Relaxed structures from a DFT study of Hf(OMe)4 adsorbed on Si0.5Ge0.5(100)-(2×1), with one H on each dimer atom

They can include metastable forms and reference structures, such as a clean host or a free molecule. Learned potentials proposed many of the starting structures, and made any amorphous part.

A slab (C4Ge28H36HfO4Si28), relaxed in r2SCAN+rVV10 with the first 32 atoms held:
101
Lattice="11.0667 0 0 0 11.0667 0 0 0 35" pbc="T T F"
H 3.598 0.842 5.015
H 9.121 0.841 5.006
H 4.704 1.916 5.021
H 10.257 1.954 5.036
H 0.807 3.582 5.037
H 6.372 3.599 5.017
H 1.93 4.685 5.029
H 7.483 4.721 5.046
H 9.133 6.326 5.044
H 3.584 6.371 5
H 4.724 7.489 5.036
H 10.237 7.505 5.044
H 0.831 9.102 5.049
H 6.342 9.119 5.042
H 1.928 10.234 5.017
H 7.467 10.225 5.018
Ge 2.767 0 5.959
Ge 8.3 0 5.959
Si 0 2.767 5.959
Ge 5.533 2.767 5.959
Ge 2.767 5.533 5.959
Si 8.3 5.533 5.959
Si 0 8.3 5.959
Si 5.533 8.3 5.959
Si 1.383 1.383 7.343
Ge 6.917 1.383 7.343
Si 4.15 4.15 7.343
Ge 9.683 4.15 7.343
Si 1.383 6.917 7.343
Si 6.917 6.917 7.343
Ge 4.15 9.683 7.343
Ge 9.683 9.683 7.343
Si 2.728 2.808 8.676
Si 0.053 5.512 8.702
Ge 5.533 5.529 8.723
Ge 2.754 8.275 8.741
Si 8.258 8.306 8.687
Si 5.549 11.049 8.714
Ge 11.06 0.047 8.759
Ge 8.33 2.742 8.788
Ge 4.123 1.388 9.989
Ge 9.667 6.903 9.98
Si 1.393 9.701 10.047
Si 1.373 4.131 10.136
Si 6.929 4.158 10.067
Si 9.713 1.402 10.229
Ge 4.159 6.912 10.222
Ge 6.905 9.67 10.168
Si 8.28 5.55 11.346
Si 2.76 11.06 11.341
Ge 5.541 2.766 11.389
Ge 11.057 8.322 11.359
Ge 8.336 -0.001 11.638
Si 0.039 2.769 11.574
Ge 2.733 5.486 11.632
Si 5.531 8.305 11.629
Si 1.46 1.293 12.813
Ge 9.632 4.244 12.833
Si 6.987 6.844 12.831
Si 4.076 9.779 12.81
Ge 1.286 6.989 12.938
Si 9.782 9.613 12.897
Ge 6.834 1.428 12.972
Ge 4.225 4.062 12.974
Si 4.982 0.431 14.117
Si 6.084 5.074 14.102
Si 10.505 6.06 14.126
Ge 8.79 7.798 14.105
Ge 2.264 8.895 14.112
Si 0.504 10.602 14.058
Ge 3.258 2.151 14.162
Ge 7.799 3.332 14.166
H 3.316 6.065 15.449
H 5.767 5.507 15.498
H 10.811 5.663 15.532
H 8.365 8.184 15.531
H 0.158 11.012 15.453
H 5.283 10.988 15.48
H 2.811 2.454 15.598
H 8.279 3.056 15.597
H 2.109 4.77 15.612
H 2.669 8.583 15.563
C 2.793 5.422 16.169
H 7.306 0.935 16.382
H 8.189 5.718 16.742
O 5.842 2.321 16.814
H 2.195 6.063 16.826
O 3.697 4.662 16.902
C 6.763 1.342 17.241
H 6.245 0.516 17.739
C 7.756 5.94 17.726
H 7.422 6.982 17.723
Hf 5.207 3.889 17.802
H 7.505 1.756 17.936
O 6.694 5.082 18.005
H 8.544 5.83 18.477
O 4.71 3.277 19.544
C 4.246 3.028 20.834
H 4.239 1.952 21.035
H 3.228 3.408 20.962
H 4.891 3.511 21.576

A slab (C4Ge28H36HfO4Si28), relaxed in r2SCAN+rVV10 with the first 32 atoms held:
101
Lattice="11.0667 0 0 0 11.0667 0 0 0 35" pbc="T T F"
H 3.598 0.842 5.015
H 9.121 0.841 5.006
H 4.704 1.916 5.021
H 10.257 1.954 5.036
H 0.807 3.582 5.037
H 6.372 3.599 5.017
H 1.93 4.685 5.029
H 7.483 4.721 5.046
H 9.133 6.326 5.044
H 3.584 6.371 5
H 4.724 7.489 5.036
H 10.237 7.505 5.044
H 0.831 9.102 5.049
H 6.342 9.119 5.042
H 1.928 10.234 5.017
H 7.467 10.225 5.018
Ge 2.767 0 5.959
Ge 8.3 0 5.959
Si 0 2.767 5.959
Ge 5.533 2.767 5.959
Ge 2.767 5.533 5.959
Si 8.3 5.533 5.959
Si 0 8.3 5.959
Si 5.533 8.3 5.959
Si 1.383 1.383 7.343
Ge 6.917 1.383 7.343
Si 4.15 4.15 7.343
Ge 9.683 4.15 7.343
Si 1.383 6.917 7.343
Si 6.917 6.917 7.343
Ge 4.15 9.683 7.343
Ge 9.683 9.683 7.343
Si 2.725 2.808 8.675
Si 0.052 5.512 8.703
Ge 5.532 5.533 8.721
Ge 2.755 8.276 8.741
Si 8.259 8.303 8.688
Si 5.549 11.047 8.715
Ge 11.064 0.045 8.759
Ge 8.331 2.741 8.787
Ge 4.119 1.386 9.985
Ge 9.667 6.899 9.985
Si 1.372 4.131 10.138
Si 6.93 4.163 10.06
Si 1.397 9.7 10.053
Si 9.716 1.4 10.227
Ge 4.16 6.915 10.224
Ge 6.904 9.664 10.168
Ge 5.533 2.776 11.371
Si 8.277 5.545 11.352
Ge 11.059 8.32 11.361
Si 2.768 11.057 11.35
Si 0.04 2.766 11.576
Ge 2.729 5.493 11.63
Si 5.535 8.302 11.64
Ge 8.341 11.058 11.628
Si 1.457 1.285 12.816
Ge 9.635 4.242 12.84
Si 6.992 6.84 12.844
Si 4.075 9.771 12.831
Ge 6.832 1.433 12.93
Ge 1.285 6.992 12.943
Si 9.782 9.607 12.897
Ge 4.228 4.074 12.966
Si 4.999 0.444 14.104
Ge 3.262 2.158 14.146
Si 6.085 5.07 14.116
Si 10.511 6.055 14.132
Ge 8.796 7.795 14.117
Ge 2.259 8.893 14.133
Si 0.496 10.599 14.066
Ge 7.792 3.316 14.152
H 0.122 11.029 15.442
H 5.347 0.027 15.495
H 2.092 4.936 15.52
H 5.774 5.478 15.517
H 10.829 5.634 15.526
H 8.368 8.192 15.535
H 2.834 2.465 15.59
H 8.203 2.977 15.596
H 3.334 6.207 15.564
H 2.675 8.572 15.575
C 2.701 5.562 16.186
H 3.354 4.902 16.767
H 8.638 5.695 16.769
O 1.893 6.322 17.02
H 2.263 10.662 17.02
C 8.716 6.233 17.723
O 0.952 9.246 17.733
H 0.813 0.225 17.821
O 9.946 6.877 17.826
H 7.897 6.958 17.77
C 1.563 10.495 17.848
Hf 0.716 7.37 18.113
H 8.585 5.507 18.533
H 2.121 10.576 18.788
O 1.184 7.059 19.938
H 2.349 5.959 21.224
C 1.543 6.7 21.236
H 0.688 6.272 21.768
H 1.89 7.577 21.792

A slab (C4Ge28H36HfO4Si28), relaxed in r2SCAN+rVV10 with the first 32 atoms held:
101
Lattice="11.0667 0 0 0 11.0667 0 0 0 35" pbc="T T F"
H 3.598 0.842 5.015
H 9.121 0.841 5.006
H 4.704 1.916 5.021
H 10.257 1.954 5.036
H 0.807 3.582 5.037
H 6.372 3.599 5.017
H 1.93 4.685 5.029
H 7.483 4.721 5.046
H 9.133 6.326 5.044
H 3.584 6.371 5
H 4.724 7.489 5.036
H 10.237 7.505 5.044
H 0.831 9.102 5.049
H 6.342 9.119 5.042
H 1.928 10.234 5.017
H 7.467 10.225 5.018
Ge 2.767 0 5.959
Ge 8.3 0 5.959
Si 0 2.767 5.959
Ge 5.533 2.767 5.959
Ge 2.767 5.533 5.959
Si 8.3 5.533 5.959
Si 0 8.3 5.959
Si 5.533 8.3 5.959
Si 1.383 1.383 7.343
Ge 6.917 1.383 7.343
Si 4.15 4.15 7.343
Ge 9.683 4.15 7.343
Si 1.383 6.917 7.343
Si 6.917 6.917 7.343
Ge 4.15 9.683 7.343
Ge 9.683 9.683 7.343
Si 2.726 2.805 8.675
Si 0.05 5.513 8.703
Ge 5.534 5.532 8.721
Ge 2.752 8.279 8.742
Si 8.257 8.305 8.688
Si 5.551 11.047 8.715
Ge 11.062 0.046 8.76
Ge 8.332 2.738 8.787
Ge 4.121 1.383 9.987
Ge 9.664 6.902 9.983
Si 1.365 4.123 10.132
Si 6.933 4.159 10.06
Si 1.393 9.703 10.055
Si 9.711 1.393 10.233
Ge 4.165 6.921 10.219
Ge 6.91 9.671 10.173
Ge 5.538 2.772 11.372
Si 8.281 5.541 11.35
Ge 11.045 8.331 11.361
Si 2.769 11.055 11.352
Si 0.033 2.759 11.578
Ge 2.728 5.492 11.603
Si 5.541 8.309 11.638
Ge 8.342 11.058 11.655
Si 1.455 1.28 12.816
Ge 9.634 4.239 12.846
Si 6.996 6.841 12.834
Si 4.081 9.773 12.835
Ge 4.22 4.081 12.942
Ge 1.285 6.985 12.906
Si 9.783 9.602 12.934
Ge 6.826 1.44 12.955
Si 4.973 0.463 14.114
Ge 3.244 2.186 14.138
Si 6.056 5.092 14.103
Si 10.541 6.042 14.128
Ge 8.805 7.761 14.128
Ge 2.273 8.856 14.115
Si 0.528 10.58 14.079
Ge 7.771 3.348 14.161
H 5.287 0.051 15.514
H 8.978 0.63 15.547
H 5.715 5.507 15.497
H 10.918 5.629 15.508
H 2.679 8.479 15.546
H 7.724 10.438 15.524
H 0.214 11.004 15.474
H 2.816 2.525 15.576
H 8.177 3.05 15.614
H 8.36 8.105 15.554
C 8.346 11.06 16.179
H 7.682 0.644 16.759
H 8.61 5.963 16.909
H 2.355 10.839 16.884
O 9.123 10.272 17.015
H 9.968 5.257 17.803
C 9.251 6.084 17.792
O 9.919 7.308 17.753
H 3.08 9.52 17.822
O 1.029 9.583 17.827
C 2.257 10.242 17.799
Hf 10.239 9.173 18.121
H 8.619 6.007 18.683
H 2.361 10.914 18.658
O 9.785 9.525 19.943
C 9.402 9.861 21.239
H 8.639 10.646 21.226
H 8.989 8.989 21.756
H 10.261 10.224 21.812

A slab (C4Ge28H36HfO4Si28), relaxed in r2SCAN+rVV10 with the first 32 atoms held:
101
Lattice="11.0667 0 0 0 11.0667 0 0 0 35" pbc="T T F"
H 3.598 0.842 5.015
H 9.121 0.841 5.006
H 4.704 1.916 5.021
H 10.257 1.954 5.036
H 0.807 3.582 5.037
H 6.372 3.599 5.017
H 1.93 4.685 5.029
H 7.483 4.721 5.046
H 9.133 6.326 5.044
H 3.584 6.371 5
H 4.724 7.489 5.036
H 10.237 7.505 5.044
H 0.831 9.102 5.049
H 6.342 9.119 5.042
H 1.928 10.234 5.017
H 7.467 10.225 5.018
Ge 2.767 0 5.959
Ge 8.3 0 5.959
Si 0 2.767 5.959
Ge 5.533 2.767 5.959
Ge 2.767 5.533 5.959
Si 8.3 5.533 5.959
Si 0 8.3 5.959
Si 5.533 8.3 5.959
Si 1.383 1.383 7.343
Ge 6.917 1.383 7.343
Si 4.15 4.15 7.343
Ge 9.683 4.15 7.343
Si 1.383 6.917 7.343
Si 6.917 6.917 7.343
Ge 4.15 9.683 7.343
Ge 9.683 9.683 7.343
Si 2.723 2.808 8.675
Si 0.05 5.511 8.703
Ge 5.534 5.533 8.72
Ge 2.753 8.278 8.742
Si 8.26 8.301 8.689
Si 5.549 11.047 8.713
Ge 11.064 0.046 8.76
Ge 8.334 2.74 8.787
Ge 4.116 1.385 9.981
Ge 9.665 6.896 9.988
Si 1.364 4.127 10.139
Si 6.935 4.163 10.06
Si 1.394 9.703 10.056
Si 9.72 1.402 10.232
Ge 4.16 6.915 10.22
Ge 6.907 9.666 10.166
Ge 5.535 2.774 11.359
Si 8.28 5.541 11.362
Ge 11.055 8.321 11.362
Si 2.765 11.062 11.353
Si 0.038 2.765 11.593
Ge 2.726 5.489 11.619
Si 5.536 8.304 11.632
Ge 8.344 11.06 11.63
Si 1.465 1.288 12.835
Si 6.983 6.839 12.84
Si 4.08 9.773 12.82
Ge 6.828 1.435 12.922
Ge 4.222 4.066 12.945
Ge 9.63 4.239 12.868
Ge 1.288 6.989 12.935
Si 9.783 9.609 12.903
Si 5.005 0.438 14.098
Si 6.054 5.078 14.106
Si 10.515 6.067 14.139
Ge 8.787 7.793 14.113
Ge 2.277 8.881 14.124
Si 0.511 10.586 14.067
Ge 3.278 2.163 14.158
Ge 7.759 3.323 14.158
H 10.749 2.379 15.511
H 5.712 5.488 15.501
H 10.839 5.695 15.547
H 8.36 8.165 15.543
H 0.15 10.992 15.455
H 5.376 11.057 15.469
H 2.886 2.5 15.603
H 8.136 2.978 15.608
H 2.701 8.553 15.563
H 0.819 3.569 16.177
C 0.082 2.803 16.443
H 11.011 8.617 16.391
H 10.323 3.288 16.974
O 0.659 1.812 17.226
H 5 1.881 17.25
H 1.054 7.725 17.449
C 0.352 8.565 17.41
O 0.987 9.754 17.748
O 3.494 0.598 17.808
H 5.525 0.33 17.929
C 4.772 1.121 18.007
H 10.587 8.355 18.092
Hf 1.609 0.453 18.19
H 4.86 1.586 18.995
O 1.353 0.772 20.056
C 1.007 0.999 21.386
H 0.316 1.844 21.467
H 0.525 0.116 21.817
H 1.899 1.227 21.979

A slab (C4Ge28H36HfO4Si28), relaxed in r2SCAN+rVV10 with the first 32 atoms held:
101
Lattice="11.0667 0 0 0 11.0667 0 0 0 35" pbc="T T F"
H 3.598 0.842 5.015
H 9.121 0.841 5.006
H 4.704 1.916 5.021
H 10.257 1.954 5.036
H 0.807 3.582 5.037
H 6.372 3.599 5.017
H 1.93 4.685 5.029
H 7.483 4.721 5.046
H 9.133 6.326 5.044
H 3.584 6.371 5
H 4.724 7.489 5.036
H 10.237 7.505 5.044
H 0.831 9.102 5.049
H 6.342 9.119 5.042
H 1.928 10.234 5.017
H 7.467 10.225 5.018
Ge 2.767 0 5.959
Ge 8.3 0 5.959
Si 0 2.767 5.959
Ge 5.533 2.767 5.959
Ge 2.767 5.533 5.959
Si 8.3 5.533 5.959
Si 0 8.3 5.959
Si 5.533 8.3 5.959
Si 1.383 1.383 7.343
Ge 6.917 1.383 7.343
Si 4.15 4.15 7.343
Ge 9.683 4.15 7.343
Si 1.383 6.917 7.343
Si 6.917 6.917 7.343
Ge 4.15 9.683 7.343
Ge 9.683 9.683 7.343
Si 2.74 2.801 8.671
Si 0.035 5.518 8.703
Ge 5.53 5.538 8.721
Ge 2.753 8.281 8.742
Si 8.263 8.288 8.689
Si 5.544 11.057 8.716
Ge 11.062 0.048 8.76
Ge 8.335 2.739 8.79
Ge 4.138 1.405 10.018
Ge 9.643 6.88 10.023
Si 1.364 4.122 10.094
Si 6.934 4.17 10.055
Si 1.398 9.707 10.055
Ge 6.91 9.665 10.139
Si 9.717 1.396 10.235
Ge 4.16 6.922 10.224
Ge 5.576 2.802 11.406
Si 8.261 5.499 11.412
Ge 11.051 8.326 11.359
Si 2.773 11.063 11.361
Si 0.058 2.779 11.556
Ge 2.696 5.484 11.579
Si 5.547 8.324 11.622
Ge 8.319 11.049 11.616
Si 1.455 1.295 12.82
Si 4.089 9.783 12.84
Ge 6.873 1.449 12.944
Ge 4.18 4.074 12.926
Ge 9.642 4.183 12.862
Si 6.997 6.867 12.854
Ge 1.282 6.985 12.921
Si 9.774 9.615 12.895
Si 5.019 0.466 14.103
Si 10.52 6.036 14.123
Ge 8.813 7.796 14.131
Ge 2.258 8.884 14.11
Si 0.499 10.597 14.062
Ge 3.26 2.169 14.154
Si 5.411 5.705 14.154
Ge 8.232 2.877 14.372
H 4.415 6.769 14.481
H 9.284 1.806 14.796
H 5.351 0.056 15.502
H 10.861 5.666 15.532
H 8.373 8.207 15.541
H 0.166 10.992 15.464
H 2.838 2.524 15.593
H 2.648 8.544 15.562
O 5.843 5.166 15.732
H 10.884 2.533 16.287
H 3.921 5.513 16.478
Hf 7.668 4.211 16.759
C 4.958 5.674 16.776
H 5.153 6.735 16.927
C 10.678 3.032 17.241
O 9.376 3.534 17.25
O 7.989 6.06 17.284
H 0.336 3.842 17.374
H 9.407 7.537 17.464
H 5.162 5.114 17.685
O 6.503 3.187 17.897
H 10.81 2.305 18.048
C 8.938 6.745 18.058
H 9.727 6.07 18.412
H 5.723 1.436 18.618
C 6.376 2.255 18.934
H 8.46 7.208 18.926
H 7.35 1.837 19.209
H 5.936 2.725 19.819

A slab (C4Ge28H36HfO4Si28), relaxed in r2SCAN+rVV10 with the first 32 atoms held:
101
Lattice="11.0667 0 0 0 11.0667 0 0 0 35" pbc="T T F"
H 3.598 0.842 5.015
H 9.121 0.841 5.006
H 4.704 1.916 5.021
H 10.257 1.954 5.036
H 0.807 3.582 5.037
H 6.372 3.599 5.017
H 1.93 4.685 5.029
H 7.483 4.721 5.046
H 9.133 6.326 5.044
H 3.584 6.371 5
H 4.724 7.489 5.036
H 10.237 7.505 5.044
H 0.831 9.102 5.049
H 6.342 9.119 5.042
H 1.928 10.234 5.017
H 7.467 10.225 5.018
Ge 2.767 0 5.959
Ge 8.3 0 5.959
Si 0 2.767 5.959
Ge 5.533 2.767 5.959
Ge 2.767 5.533 5.959
Si 8.3 5.533 5.959
Si 0 8.3 5.959
Si 5.533 8.3 5.959
Si 1.383 1.383 7.343
Ge 6.917 1.383 7.343
Si 4.15 4.15 7.343
Ge 9.683 4.15 7.343
Si 1.383 6.917 7.343
Si 6.917 6.917 7.343
Ge 4.15 9.683 7.343
Ge 9.683 9.683 7.343
Si 2.738 2.803 8.677
Si 0.041 5.517 8.707
Ge 5.529 5.536 8.72
Ge 2.751 8.278 8.741
Si 8.265 8.286 8.684
Si 5.542 11.063 8.711
Ge 11.062 0.047 8.759
Ge 8.335 2.738 8.79
Ge 4.14 1.409 10.021
Ge 9.646 6.882 10.02
Si 1.37 4.124 10.113
Si 6.93 4.166 10.056
Si 1.394 9.702 10.054
Ge 6.911 9.67 10.118
Si 9.717 1.394 10.234
Ge 4.159 6.92 10.223
Ge 5.59 2.79 11.42
Si 8.25 5.511 11.401
Ge 11.055 8.318 11.367
Si 2.767 11.064 11.352
Si 0.042 2.783 11.565
Ge 2.721 5.478 11.606
Si 5.541 8.347 11.596
Ge 8.325 11.029 11.603
Si 1.454 1.297 12.809
Si 6.982 6.901 12.82
Si 4.079 9.783 12.829
Ge 6.889 1.414 12.942
Ge 9.612 4.195 12.864
Ge 1.283 6.975 12.932
Si 9.778 9.612 12.903
Ge 4.216 4.061 12.964
Si 5.014 0.455 14.098
Si 10.513 6.027 14.125
Ge 8.809 7.786 14.125
Ge 2.257 8.883 14.11
Si 0.505 10.603 14.062
Ge 3.253 2.159 14.156
Si 5.44 5.736 14.156
Ge 8.215 2.88 14.37
H 4.381 6.733 14.497
H 9.295 1.851 14.824
H 5.333 0.032 15.498
H 10.844 5.652 15.534
H 0.171 11.002 15.462
H 2.788 2.506 15.575
H 8.381 8.159 15.557
H 2.66 8.556 15.561
O 6.076 5.382 15.717
H 8.346 0.188 16.193
H 5.829 7.362 16.341
Hf 6.879 3.493 16.743
C 5.685 6.354 16.733
H 4.641 6.194 16.998
C 7.914 0.419 17.173
O 7.421 1.725 17.19
O 5.007 3.32 17.265
H 7.11 10.771 17.375
H 6.331 6.203 17.595
H 3.279 2.299 17.7
H 8.694 0.297 17.931
O 7.972 4.557 17.909
C 4.279 2.47 18.113
H 4.775 1.499 18.226
H 9.796 5.177 18.607
C 8.914 4.625 18.944
H 4.165 2.92 19.105
H 9.229 3.624 19.254
H 8.492 5.143 19.81

A slab (C4Ge28H36HfO4Si28), relaxed in r2SCAN+rVV10 with the first 32 atoms held:
101
Lattice="11.0667 0 0 0 11.0667 0 0 0 35" pbc="T T F"
H 3.598 0.842 5.015
H 9.121 0.841 5.006
H 4.704 1.916 5.021
H 10.257 1.954 5.036
H 0.807 3.582 5.037
H 6.372 3.599 5.017
H 1.93 4.685 5.029
H 7.483 4.721 5.046
H 9.133 6.326 5.044
H 3.584 6.371 5
H 4.724 7.489 5.036
H 10.237 7.505 5.044
H 0.831 9.102 5.049
H 6.342 9.119 5.042
H 1.928 10.234 5.017
H 7.467 10.225 5.018
Ge 2.767 0 5.959
Ge 8.3 0 5.959
Si 0 2.767 5.959
Ge 5.533 2.767 5.959
Ge 2.767 5.533 5.959
Si 8.3 5.533 5.959
Si 0 8.3 5.959
Si 5.533 8.3 5.959
Si 1.383 1.383 7.343
Ge 6.917 1.383 7.343
Si 4.15 4.15 7.343
Ge 9.683 4.15 7.343
Si 1.383 6.917 7.343
Si 6.917 6.917 7.343
Ge 4.15 9.683 7.343
Ge 9.683 9.683 7.343
Si 2.739 2.801 8.671
Si 0.035 5.518 8.703
Ge 5.53 5.538 8.72
Ge 2.753 8.281 8.742
Si 8.264 8.288 8.689
Si 5.544 11.057 8.716
Ge 11.062 0.048 8.76
Ge 8.335 2.738 8.79
Ge 4.138 1.405 10.018
Ge 9.644 6.88 10.023
Si 1.365 4.122 10.095
Si 6.933 4.169 10.055
Si 1.397 9.706 10.056
Ge 6.911 9.666 10.138
Si 9.717 1.396 10.235
Ge 4.159 6.922 10.224
Ge 5.577 2.801 11.407
Si 8.261 5.499 11.411
Ge 11.051 8.325 11.36
Si 2.772 11.063 11.361
Si 0.057 2.779 11.556
Ge 2.697 5.483 11.581
Si 5.547 8.326 11.62
Ge 8.319 11.048 11.616
Si 1.455 1.295 12.82
Si 4.089 9.782 12.839
Ge 6.872 1.448 12.943
Ge 4.182 4.072 12.929
Ge 9.64 4.183 12.862
Si 6.997 6.869 12.851
Ge 1.281 6.983 12.922
Si 9.774 9.614 12.895
Si 5.018 0.465 14.103
Si 10.519 6.034 14.124
Ge 8.812 7.795 14.132
Ge 2.258 8.883 14.109
Si 0.499 10.596 14.062
Ge 3.26 2.167 14.155
Si 5.411 5.709 14.152
Ge 8.23 2.876 14.372
H 4.409 6.771 14.47
H 9.283 1.805 14.794
H 5.351 0.053 15.501
H 10.859 5.661 15.533
H 8.371 8.206 15.541
H 0.166 10.99 15.464
H 2.838 2.523 15.594
H 2.649 8.544 15.562
O 5.849 5.19 15.733
H 10.85 2.454 16.334
H 3.952 5.597 16.509
Hf 7.662 4.205 16.76
C 4.998 5.744 16.781
H 5.217 6.804 16.901
C 10.649 2.981 17.274
O 9.352 3.498 17.267
O 8.02 6.05 17.275
H 0.315 3.787 17.385
H 9.482 7.486 17.428
H 5.209 5.203 17.701
O 6.47 3.207 17.892
C 8.986 6.723 18.038
H 10.771 2.276 18.101
H 9.751 6.033 18.414
H 5.638 1.48 18.615
C 6.302 2.288 18.936
H 8.516 7.223 18.892
H 7.262 1.852 19.232
H 5.856 2.775 19.808
